Relaxed point defects in Bi2Se3 (Pnma)

Each is one defect in a periodic cell, named by the atoms that it adds and removes. Nearby atoms may have rearranged, and its site needn't be the most stable one. Unless it was free, the lattice is the bulk crystal's, which may come from another functional.

One Se vacancy (Bi24Se35, charge -2), relaxed in r2SCAN+rVV10:
59
Lattice="0 0 11.5414 11.9618 0 0 0 12.3617 0" pbc="T T T"
Bi 7.806 3.091 0.299
Bi 7.768 7.257 0.38
Bi 7.8 11.284 0.368
Se 1.539 3.065 0.663
Se 1.505 7.18 0.673
Se 1.485 11.268 0.697
Se 5.349 3.167 1.537
Se 5.323 11.318 1.542
Se 5.288 7.227 1.552
Bi 0.176 5.124 2.023
Bi 0.238 0.96 2.113
Bi 0.111 9.257 2.105
Se 8.572 1.028 2.191
Se 8.603 5.16 2.24
Se 8.537 9.285 2.296
Se 2.588 5.155 3.52
Se 2.564 9.293 3.521
Se 2.681 1.052 3.604
Bi 6.213 1.068 3.584
Bi 6.261 5.153 3.762
Bi 6.097 9.255 3.833
Se 11.303 11.359 4.201
Se 11.385 3.075 4.299
Se 11.36 7.196 4.285
Se 7.524 3.059 5.13
Se 7.536 7.248 5.185
Se 7.22 11.461 5.242
Bi 1.918 3.17 5.416
Bi 1.981 7.264 5.385
Bi 2.038 11.386 5.453
Bi 10.149 0.973 6.23
Bi 10.126 5.124 6.24
Bi 10.155 9.248 6.232
Se 4.44 8.959 6.32
Se 4.534 4.976 6.361
Bi 4.94 12.018 6.999
Se 0.698 1.012 7.337
Se 0.669 5.149 7.333
Se 0.687 9.264 7.333
Bi 5.777 2.747 7.6
Bi 5.839 7.088 7.658
Se 9.439 3.056 8.068
Se 9.455 7.198 8.064
Se 9.408 11.308 8.06
Se 3.405 3.035 9.219
Se 3.38 7.187 9.233
Se 3.211 11.414 9.309
Bi 11.844 3.105 9.621
Bi 11.863 7.242 9.637
Bi 11.832 11.355 9.609
Se 6.627 5.145 10.037
Se 6.621 9.274 9.96
Se 6.615 1.017 10.083
Se 10.482 5.171 10.943
Se 10.493 1.065 10.975
Bi 4.139 9.275 11.015
Se 10.471 9.279 10.962
Bi 4.094 1.042 11.118
Bi 4.112 5.14 11.062

One Se vacancy (Bi24Se35, charge -1, atomic moments summing to 0.6 μB), relaxed in r2SCAN+rVV10:
59
Lattice="0 0 11.5414 11.9618 0 0 0 12.3617 0" pbc="T T T"
Bi 7.829 3.082 0.32
Bi 7.794 7.238 0.416
Bi 7.823 11.237 0.372
Se 1.567 3.097 0.655
Se 1.509 7.18 0.662
Se 1.529 11.263 0.663
Se 5.363 3.15 1.543
Se 5.292 7.21 1.548
Se 5.34 11.298 1.535
Bi 0.295 0.994 2.029
Bi 0.169 5.138 2.04
Bi 0.111 9.247 2.042
Se 8.604 0.982 2.216
Se 8.611 5.139 2.272
Se 8.533 9.281 2.331
Bi 6.238 1.075 3.535
Se 2.594 5.168 3.522
Se 2.546 9.279 3.502
Se 2.705 1.043 3.621
Bi 6.255 5.134 3.787
Bi 6.068 9.249 3.867
Se 11.271 11.355 4.184
Se 11.374 3.075 4.278
Se 11.361 7.216 4.283
Se 7.496 3.035 5.158
Se 7.521 7.242 5.187
Se 7.118 11.465 5.345
Bi 1.899 3.182 5.398
Bi 1.977 7.259 5.39
Bi 1.844 11.328 5.356
Bi 10.141 5.15 6.223
Bi 10.119 1.018 6.258
Se 4.421 8.999 6.35
Bi 10.121 9.239 6.251
Se 4.537 4.962 6.376
Bi 4.784 12.182 6.891
Se 0.674 1.023 7.336
Se 0.671 5.158 7.333
Se 0.663 9.271 7.326
Bi 5.825 7.1 7.645
Bi 5.828 2.789 7.689
Se 9.443 3.083 8.075
Se 9.444 7.193 8.07
Se 9.401 11.329 8.073
Se 3.415 3.018 9.222
Se 3.383 7.174 9.238
Se 3.33 11.403 9.275
Bi 11.856 3.117 9.619
Bi 11.856 7.232 9.643
Bi 11.827 11.359 9.578
Se 6.659 5.125 10.039
Se 6.667 9.232 9.976
Se 6.651 1.008 10.085
Se 10.47 9.293 10.949
Se 10.518 1.074 10.989
Se 10.483 5.176 10.955
Bi 4.188 9.236 11.028
Bi 4.13 1.016 11.117
Bi 4.135 5.133 11.056

One Bi vacancy (Bi23Se36, charge -3), relaxed in r2SCAN+rVV10:
59
Lattice="0 0 11.5414 11.9618 0 0 0 12.3617 0" pbc="T T T"
Bi 7.757 7.21 0.394
Bi 7.858 3.08 0.459
Se 1.656 3.284 0.452
Se 1.66 11.083 0.458
Bi 7.86 11.358 0.462
Se 1.445 7.179 0.649
Se 5.312 3.123 1.519
Se 5.318 11.307 1.512
Se 5.295 7.217 1.568
Bi 0.191 5.046 1.899
Bi 0.193 9.332 1.902
Se 8.463 1.03 2.311
Se 8.55 5.163 2.286
Se 8.561 9.257 2.279
Se 2.599 1.049 3.447
Se 2.565 5.155 3.53
Se 2.569 9.274 3.517
Bi 5.949 1.057 3.777
Bi 6.15 5.202 3.806
Bi 6.165 9.281 3.797
Se 11.337 3.073 4.274
Se 11.317 7.223 4.273
Se 11.342 11.369 4.263
Se 7.445 3.09 5.102
Se 7.456 11.401 5.108
Se 7.47 7.245 5.201
Bi 1.902 3.02 5.284
Bi 1.903 11.411 5.265
Bi 1.826 7.213 5.382
Bi 10.157 5.098 6.128
Bi 10.16 9.359 6.142
Bi 10.149 1.045 6.179
Se 4.508 5.085 6.412
Se 4.517 9.263 6.406
Se 4.559 0.993 6.462
Se 0.667 1.036 7.327
Se 0.641 5.178 7.341
Se 0.644 9.274 7.346
Bi 5.93 3.087 7.749
Bi 5.937 11.27 7.743
Bi 5.763 7.18 7.862
Se 9.376 3.086 8.021
Se 9.381 7.227 7.998
Se 9.389 11.368 8.037
Se 3.471 3.066 9.209
Se 3.475 11.349 9.214
Se 3.294 7.207 9.254
Bi 11.715 7.234 9.472
Bi 11.779 3.073 9.661
Bi 11.798 11.392 9.667
Se 6.653 1.024 10.04
Se 6.599 5.162 10.014
Se 6.607 9.238 10
Se 10.401 5.147 10.947
Se 10.415 9.332 10.941
Bi 4.123 1.022 11.092
Se 10.612 1.055 11.133
Bi 3.959 5.07 11.124
Bi 3.972 9.324 11.116

One Bi vacancy (Bi23Se36, charge -2, atomic moments summing to 0.6 μB), relaxed in r2SCAN+rVV10:
59
Lattice="0 0 11.5414 11.9618 0 0 0 12.3617 0" pbc="T T T"
Bi 7.763 7.208 0.412
Bi 7.851 3.089 0.454
Se 1.66 3.258 0.481
Se 1.655 11.132 0.475
Bi 7.856 11.351 0.46
Se 1.453 7.19 0.648
Se 5.317 3.116 1.522
Se 5.323 11.312 1.524
Se 5.299 7.212 1.579
Bi 0.181 5.06 1.895
Bi 0.183 9.341 1.893
Se 8.498 1.032 2.297
Se 8.559 5.155 2.29
Se 8.57 9.257 2.281
Se 2.631 1.059 3.461
Se 2.566 5.147 3.528
Se 2.571 9.287 3.511
Bi 6.011 1.058 3.759
Bi 6.156 5.197 3.811
Bi 6.174 9.279 3.8
Se 11.33 3.072 4.264
Se 11.317 7.228 4.258
Se 11.332 11.375 4.255
Se 7.46 3.084 5.131
Se 7.471 11.404 5.119
Se 7.473 7.238 5.204
Bi 1.871 3.053 5.306
Bi 1.88 11.396 5.272
Bi 1.826 7.224 5.365
Bi 10.164 5.115 6.12
Bi 10.162 9.352 6.134
Bi 10.145 1.046 6.168
Se 4.526 0.979 6.428
Se 4.5 5.081 6.404
Se 4.51 9.261 6.396
Se 0.655 1.037 7.342
Se 0.651 5.172 7.333
Se 0.651 9.283 7.342
Bi 5.894 3.074 7.747
Bi 5.911 11.273 7.739
Bi 5.76 7.182 7.853
Se 9.384 3.099 8.014
Se 9.389 7.23 7.997
Se 9.388 11.363 8.032
Se 3.443 3.066 9.226
Se 3.457 11.344 9.224
Se 3.303 7.21 9.261
Bi 11.719 7.225 9.475
Bi 11.75 3.056 9.674
Bi 11.768 11.382 9.658
Se 6.653 1.02 10.03
Se 6.606 5.159 10.005
Se 6.607 9.236 10
Se 10.413 9.316 10.943
Se 10.402 5.153 10.952
Bi 4.131 1.017 11.091
Se 10.593 1.039 11.137
Bi 3.99 5.08 11.119
Bi 3.999 9.319 11.121

One interstitial Se atom (Bi24Se37, charge -2), relaxed in r2SCAN+rVV10:
61
Lattice="0 0 11.5414 11.9618 0 0 0 12.3617 0" pbc="T T T"
Bi 8.175 3.072 0.142
Bi 7.811 7.176 0.423
Bi 7.811 11.308 0.418
Se 1.44 7.227 0.603
Se 1.423 11.314 0.598
Se 1.467 3.082 0.737
Se 5.659 3 1.069
Se 5.309 7.126 1.526
Se 5.302 11.367 1.533
Bi 0.061 9.267 1.918
Bi 11.934 1.019 1.998
Bi 0.004 5.171 2.009
Se 8.659 1.054 2.146
Se 8.591 5.041 2.168
Se 8.531 9.249 2.247
Se 2.297 0.802 3.534
Se 2.343 5.424 3.542
Se 2.449 9.308 3.48
Se 4.253 3.088 3.565
Bi 6.193 1.104 3.827
Bi 6.154 5.115 3.884
Bi 6.127 9.272 3.855
Se 11.292 3.112 4.196
Se 11.157 7.296 4.269
Se 11.158 11.298 4.304
Bi 1.957 3.122 5.24
Se 7.602 3.117 5.217
Se 7.547 7.37 5.242
Se 7.524 11.214 5.225
Bi 1.705 7.35 5.371
Bi 1.699 11.254 5.38
Bi 9.884 9.319 6.224
Se 4.519 0.918 6.295
Bi 10.131 1.077 6.26
Se 4.521 5.164 6.346
Bi 10.124 5.189 6.257
Se 4.39 9.191 6.296
Se 0.67 1.064 7.34
Se 0.67 5.19 7.321
Se 0.489 9.282 7.361
Bi 5.803 3.037 7.672
Bi 5.806 7.235 7.724
Bi 5.777 11.236 7.702
Se 9.475 3.126 8.099
Se 9.366 7.185 8.106
Se 9.356 11.405 8.093
Se 3.364 3.057 9.193
Se 3.342 11.259 9.226
Se 3.362 7.187 9.251
Bi 11.834 7.287 9.535
Bi 11.849 11.325 9.523
Bi 11.932 3.14 9.588
Se 6.633 0.915 9.819
Se 6.664 5.162 9.849
Se 6.57 9.232 10.036
Se 10.532 1.088 10.835
Se 10.519 5.212 10.879
Se 10.388 9.33 10.907
Bi 4.18 1.007 11.054
Bi 4.213 5.054 11.064
Bi 4.046 9.216 11.103

One interstitial Se atom (Bi24Se37, charge -1, atomic moments summing to 0.7 μB), loosely relaxed in r2SCAN+rVV10:
61
Lattice="0 0 11.5414 11.9618 0 0 0 12.3617 0" pbc="T T T"
Bi 8.24 3.083 0.187
Bi 7.788 7.183 0.421
Bi 7.78 11.327 0.408
Se 1.448 7.203 0.626
Se 1.434 11.32 0.611
Se 1.475 3.076 0.725
Se 5.58 3.022 0.983
Se 5.291 7.128 1.525
Se 5.286 11.377 1.535
Bi 0.001 1.011 1.997
Bi 0.027 5.163 2.01
Bi 0.078 9.258 1.96
Se 8.636 1.061 2.169
Se 8.583 5.065 2.192
Se 8.532 9.254 2.228
Se 4.415 3.09 3.22
Se 2.334 0.86 3.545
Se 2.479 9.299 3.473
Se 2.375 5.347 3.555
Bi 6.141 9.268 3.842
Bi 6.246 1.043 3.897
Bi 6.208 5.16 3.919
Se 11.276 3.104 4.237
Se 11.191 7.285 4.268
Se 11.179 11.295 4.297
Se 7.593 3.117 5.243
Se 7.551 11.188 5.247
Bi 1.852 3.107 5.288
Se 7.571 7.383 5.26
Bi 1.74 7.321 5.365
Bi 1.722 11.257 5.367
Bi 9.939 9.306 6.248
Se 4.501 0.96 6.287
Bi 10.11 1.062 6.279
Se 4.496 5.131 6.327
Bi 10.109 5.194 6.271
Se 4.407 9.216 6.292
Se 0.669 1.066 7.317
Se 0.672 5.168 7.296
Se 0.532 9.273 7.384
Bi 5.785 3.05 7.712
Bi 5.791 7.226 7.719
Bi 5.773 11.259 7.705
Se 9.467 3.123 8.107
Se 9.374 7.188 8.126
Se 9.362 11.388 8.109
Se 3.323 3.059 9.178
Se 3.335 7.223 9.219
Se 3.325 11.254 9.205
Bi 11.841 11.317 9.545
Bi 11.926 3.136 9.587
Bi 11.83 7.29 9.56
Se 6.589 0.944 9.86
Se 6.613 5.165 9.854
Se 6.569 9.238 10.005
Se 10.509 1.102 10.86
Se 10.5 5.185 10.901
Se 10.41 9.322 10.918
Bi 4.087 0.97 11.025
Bi 4.128 5.111 11.02
Bi 4.058 9.227 11.104

One interstitial Bi atom (Bi25Se36, charge +5), loosely relaxed in r2SCAN+rVV10:
61
Lattice="0 0 11.5414 11.9618 0 0 0 12.3617 0" pbc="T T T"
Bi 7.811 11.376 0.341
Bi 7.753 7.385 0.475
Se 1.561 3.029 0.615
Se 1.481 7.219 0.555
Se 1.478 11.269 0.64
Se 5.231 7.23 1.543
Se 5.295 11.37 1.469
Se 5.759 3.108 1.588
Bi 0.124 9.23 1.922
Bi 0.274 5.128 1.977
Bi 0.189 0.999 2.063
Se 8.479 9.427 2.21
Bi 8.442 3.233 2.416
Se 8.724 0.545 2.54
Se 8.558 6.12 3.001
Se 2.518 9.266 3.538
Se 2.579 1.015 3.553
Se 2.612 5.163 3.573
Bi 6.025 9.37 3.64
Bi 5.602 5.152 3.787
Bi 6.069 0.899 3.866
Se 11.294 3.106 4.187
Se 11.4 7.187 4.344
Se 11.339 11.333 4.345
Se 7.443 7.183 4.834
Se 7.452 3.154 4.959
Se 7.431 11.241 5.238
Bi 1.822 3.063 5.4
Bi 1.911 11.303 5.366
Bi 1.93 7.255 5.458
Bi 10.123 0.864 6.192
Bi 10.187 5.279 6.172
Se 4.476 0.958 6.341
Se 4.525 9.119 6.333
Bi 10.116 9.267 6.267
Se 4.413 5.1 6.417
Se 0.618 1.083 7.373
Se 0.642 5.149 7.37
Se 0.635 9.215 7.442
Bi 5.799 11.215 7.65
Bi 5.627 3.042 7.814
Bi 5.735 7.173 7.922
Se 9.252 7.195 8.018
Se 9.326 3.092 8.073
Se 9.395 11.313 8.082
Se 3.339 3.086 9.287
Se 3.398 7.121 9.345
Se 3.334 11.352 9.277
Bi 11.86 3.103 9.577
Bi 11.615 7.225 9.583
Bi 11.853 11.296 9.559
Se 6.516 0.939 9.857
Se 6.594 5.15 9.938
Se 6.567 9.223 10.031
Bi 8.294 2.982 10.588
Se 10.39 9.326 10.95
Se 10.497 1.066 10.981
Bi 4.033 0.975 11.112
Se 10.35 5.139 11.125
Bi 4.017 9.282 11.141
Bi 4.161 5.074 11.205

One interstitial Bi atom (Bi25Se36, charge +3), loosely relaxed in r2SCAN+rVV10:
61
Lattice="0 0 11.5414 11.9618 0 0 0 12.3617 0" pbc="T T T"
Bi 8.24 3.102 0.176
Bi 7.848 7.245 0.368
Bi 7.845 11.314 0.362
Se 1.224 3.023 0.678
Se 1.488 7.145 0.706
Se 1.483 11.306 0.706
Se 5.777 3.073 1.286
Se 5.356 7.195 1.518
Se 5.354 11.358 1.509
Bi 0.163 9.234 2.043
Bi 11.868 0.859 2.119
Bi 11.841 5.239 2.092
Se 8.676 1.038 2.181
Se 8.666 5.132 2.182
Se 8.589 9.278 2.233
Bi 3.277 3.102 2.382
Se 2.327 0.9 3.646
Se 2.308 5.27 3.646
Se 2.544 9.273 3.585
Bi 6.166 9.292 3.671
Bi 6.321 1.039 3.759
Bi 6.304 5.184 3.772
Se 11.225 3.077 4.309
Se 11.312 7.234 4.331
Se 11.312 11.28 4.352
Se 7.53 7.257 5.122
Se 7.53 11.337 5.129
Se 7.55 3.121 5.18
Bi 1.635 3.092 5.641
Bi 1.818 7.394 5.564
Bi 1.821 11.165 5.57
Bi 10.023 0.968 6.222
Bi 10.015 5.223 6.217
Se 4.483 0.975 6.267
Se 4.489 5.146 6.266
Se 4.506 9.237 6.312
Bi 9.96 9.273 6.309
Se 0.585 5.178 7.328
Se 0.586 1.015 7.35
Se 0.594 9.266 7.35
Bi 5.738 3.065 7.636
Bi 5.837 7.183 7.658
Bi 5.826 11.323 7.66
Se 9.384 3.091 8.043
Se 9.413 7.22 8.126
Se 9.407 11.316 8.126
Se 3.326 3.096 9.206
Se 3.39 7.225 9.212
Se 3.379 11.31 9.211
Bi 11.773 3.124 9.374
Bi 11.888 7.272 9.739
Bi 11.872 11.322 9.73
Se 6.699 1.02 9.87
Se 6.719 5.141 9.872
Se 6.635 9.26 9.968
Bi 4.202 0.984 10.925
Se 10.535 1.067 10.911
Bi 4.222 5.188 10.923
Se 10.503 5.201 10.9
Se 10.46 9.296 10.997
Bi 4.156 9.265 11.095

One interstitial Bi atom (Bi25Se36, charge +4, atomic moments summing to 0.7 μB), loosely relaxed in r2SCAN+rVV10:
61
Lattice="0 0 11.5414 11.9618 0 0 0 12.3617 0" pbc="T T T"
Bi 7.823 11.385 0.367
Se 1.474 7.206 0.541
Bi 7.753 7.353 0.513
Se 1.564 3.04 0.626
Se 1.488 11.292 0.615
Se 5.305 11.376 1.487
Se 5.236 7.22 1.566
Se 5.549 3.08 1.737
Bi 0.154 9.233 1.936
Bi 0.186 0.997 2.033
Bi 0.258 5.139 1.976
Bi 8.272 3.2 2.202
Se 8.486 9.417 2.226
Se 8.714 0.575 2.551
Se 8.527 6.068 3.042
Se 2.579 1.017 3.545
Se 2.569 9.277 3.504
Se 2.603 5.174 3.562
Bi 6.03 9.377 3.649
Bi 5.632 5.138 3.901
Bi 6.028 0.916 3.959
Se 11.309 3.109 4.185
Se 11.419 7.227 4.273
Se 11.361 11.311 4.291
Se 7.474 7.218 4.862
Se 7.385 3.137 5.053
Se 7.429 11.237 5.257
Bi 1.913 11.302 5.347
Bi 1.825 3.07 5.38
Bi 1.928 7.265 5.415
Bi 10.138 0.92 6.147
Bi 10.179 5.235 6.122
Bi 10.105 9.283 6.233
Se 4.451 0.937 6.405
Se 4.547 9.108 6.371
Se 4.381 5.086 6.478
Se 0.645 1.055 7.329
Se 0.649 5.188 7.325
Se 0.624 9.23 7.409
Bi 5.813 11.204 7.707
Bi 5.694 3.029 7.79
Se 9.471 3.106 7.927
Bi 5.735 7.159 7.974
Se 9.253 7.191 7.991
Se 9.402 11.34 8.052
Se 3.354 3.084 9.287
Se 3.349 11.317 9.285
Se 3.39 7.13 9.373
Bi 11.92 3.106 9.508
Bi 11.599 7.244 9.537
Bi 11.837 11.293 9.535
Se 6.511 0.954 9.917
Se 6.572 5.137 10.021
Se 6.575 9.209 10.056
Bi 8.354 3.009 10.594
Se 10.531 1.083 10.945
Se 10.391 9.339 10.942
Bi 4.008 0.967 11.111
Se 10.382 5.127 11.07
Bi 4.103 5.061 11.23
Bi 4.037 9.275 11.193

Se in place of one Bi atom (Bi23Se37, charge +1), loosely relaxed in r2SCAN+rVV10:
60
Lattice="0 0 11.5414 11.9618 0 0 0 12.3617 0" pbc="T T T"
Bi 7.842 3.071 0.405
Bi 7.878 7.217 0.424
Bi 7.844 11.361 0.411
Se 1.521 2.829 0.673
Se 1.496 7.181 0.658
Se 1.52 11.511 0.7
Se 5.351 3.09 1.528
Se 5.374 7.221 1.526
Se 5.35 11.349 1.537
Se 0.653 0.992 2.006
Bi 0.144 5.113 2.062
Bi 0.128 9.258 2.074
Se 8.611 1.035 2.263
Se 8.598 5.133 2.251
Se 8.597 9.285 2.256
Se 2.574 5.106 3.489
Se 2.563 9.286 3.495
Se 2.545 1.018 3.561
Bi 6.237 1.054 3.718
Bi 6.201 5.172 3.787
Bi 6.194 9.302 3.79
Se 11.33 7.188 4.145
Se 11.305 3.076 4.227
Se 11.311 11.342 4.213
Se 7.462 3.119 5.203
Se 7.497 7.244 5.157
Se 7.459 11.366 5.2
Bi 1.876 7.196 5.299
Bi 1.779 3.159 5.426
Bi 1.781 11.237 5.424
Bi 10.077 1.043 6.148
Bi 10.084 5.146 6.208
Bi 10.078 9.292 6.202
Se 4.347 1.007 6.3
Se 4.46 5.159 6.346
Se 4.455 9.208 6.343
Se 0.598 1.033 7.291
Se 0.637 5.162 7.275
Se 0.636 9.245 7.254
Bi 5.672 3.06 7.715
Bi 5.817 7.191 7.728
Bi 5.66 11.327 7.72
Se 9.379 3.092 8.027
Se 9.427 7.219 8.048
Se 9.387 11.335 8.023
Se 3.291 3.118 9.31
Se 3.394 7.215 9.26
Se 3.286 11.315 9.306
Bi 11.727 3.06 9.548
Bi 11.73 11.411 9.546
Bi 11.835 7.24 9.638
Se 6.614 1.021 9.942
Se 6.633 5.132 9.957
Se 6.634 9.29 9.959
Se 10.5 5.179 10.943
Se 10.5 9.316 10.945
Se 10.467 1.046 11.004
Bi 4.128 1.032 11.104
Bi 4.162 5.188 11.105
Bi 4.164 9.233 11.096

Bi in place of one Se atom (Bi25Se35, charge -1), loosely relaxed in r2SCAN+rVV10:
60
Lattice="0 0 11.5414 11.9618 0 0 0 12.3617 0" pbc="T T T"
Bi 7.896 3.118 0.41
Bi 7.843 7.215 0.433
Bi 7.897 11.316 0.412
Se 1.464 3.082 0.588
Se 1.467 7.167 0.597
Se 1.467 11.261 0.597
Se 5.381 3.099 1.528
Se 5.329 7.214 1.53
Se 5.385 11.344 1.53
Bi 0.113 1.002 2.011
Bi 0.122 5.132 1.956
Bi 0.127 9.236 1.957
Se 8.635 1.029 2.244
Se 8.564 5.159 2.294
Se 8.556 9.263 2.291
Bi 2.836 1.027 3.311
Se 2.544 5.194 3.494
Se 2.547 9.219 3.501
Bi 6.237 1.057 3.777
Bi 6.139 5.177 3.798
Bi 6.132 9.3 3.796
Se 11.346 3.093 4.262
Se 11.285 7.206 4.255
Se 11.35 11.316 4.261
Se 7.486 3.165 5.167
Se 7.451 7.245 5.163
Se 7.49 11.313 5.17
Bi 1.929 3.097 5.308
Bi 1.817 7.198 5.347
Bi 1.933 11.309 5.312
Bi 10.162 1.042 6.21
Bi 10.081 5.154 6.23
Bi 10.083 9.289 6.229
Se 4.537 0.998 6.388
Se 4.472 5.116 6.388
Se 4.462 9.248 6.392
Se 0.672 1.033 7.337
Se 0.575 5.226 7.403
Se 0.578 9.216 7.394
Bi 5.786 7.186 7.744
Bi 5.821 11.298 7.746
Bi 5.822 3.072 7.76
Se 9.373 3.078 8.033
Se 9.383 11.352 8.036
Se 9.3 7.218 8.053
Se 3.397 3.089 9.264
Se 3.368 7.213 9.277
Se 3.399 11.337 9.27
Bi 11.735 7.227 9.512
Bi 11.793 3.113 9.562
Bi 11.793 11.35 9.557
Se 6.648 1.029 10.007
Se 6.614 5.152 10.012
Se 6.621 9.258 10.015
Se 10.44 1.063 10.871
Se 10.397 5.149 10.942
Se 10.4 9.337 10.947
Bi 4.147 1.027 11.102
Bi 4.109 5.144 11.12
Bi 4.115 9.267 11.115
